Relaxed structures from a DFT study of the gas-phase ligand exchange WF6 + AlH(CH3)2 → WHF5 + Al(CH3)2F

They can include metastable forms and fragments. Learned potentials proposed many of the starting structures.

The products' complex (1 Al, 2 C, 6 F, 7 H and 1 W atoms, singlet), relaxed in ωB97X-D3(BJ):
17
pbc="F F F"
W 1.292 -1.039 -1.434
F 1.892 0.707 -1.563
F -0.519 -0.036 -1.189
F 2.322 -2.392 -2.16
F 0.899 -0.804 -3.218
F 0.25 -2.401 -0.776
F 1.035 -0.453 0.545
Al -0.593 0.425 0.588
C -0.276 2.323 0.787
H -1.176 2.912 0.541
H -0.003 2.579 1.825
H 0.539 2.672 0.132
C -1.895 -0.686 1.493
H -1.785 -1.751 1.228
H -1.806 -0.604 2.589
H -2.925 -0.386 1.234
H 2.748 -1.068 -0.621

An intermediate (1 Al, 2 C, 6 F, 7 H and 1 W atoms, singlet), relaxed in ωB97X-D3(BJ):
17
pbc="F F F"
W 1.272 -1.574 0.589
F 2.581 -2.532 1.476
F 2.309 -0.083 0.864
F 0.5 -1.902 2.254
F 0.769 -0.39 -1.12
F 2.182 -2.279 -0.862
F -0.166 -2.535 -0.037
Al -0.479 0.68 -0.426
C 0.2 2.452 -0.046
H -0.31 2.894 0.827
H 0.024 3.131 -0.897
H 1.281 2.446 0.163
C -2.268 0.093 -0.871
H -2.961 0.267 -0.03
H -2.668 0.649 -1.736
H -2.299 -0.98 -1.114
H 0.035 -0.336 0.966

The reactants' complex (1 Al, 2 C, 6 F, 7 H and 1 W atoms, singlet), relaxed in ωB97X-D3(BJ):
17
pbc="F F F"
W 1.053 -0.288 -2.196
F 2.818 0.033 -1.84
F -0.728 -0.564 -2.502
F 1.481 -1.102 -3.769
F 0.937 1.339 -3.028
F 0.608 0.566 -0.582
F 1.156 -1.875 -1.302
Al -0.027 -0.059 1.459
C -1.512 -1.156 0.801
H -1.185 -2.041 0.229
H -2.209 -0.58 0.169
H -2.106 -1.536 1.652
C -0.362 1.73 2.172
H -0.659 1.676 3.235
H 0.532 2.374 2.127
H -1.179 2.247 1.64
H 1.381 -0.763 1.734
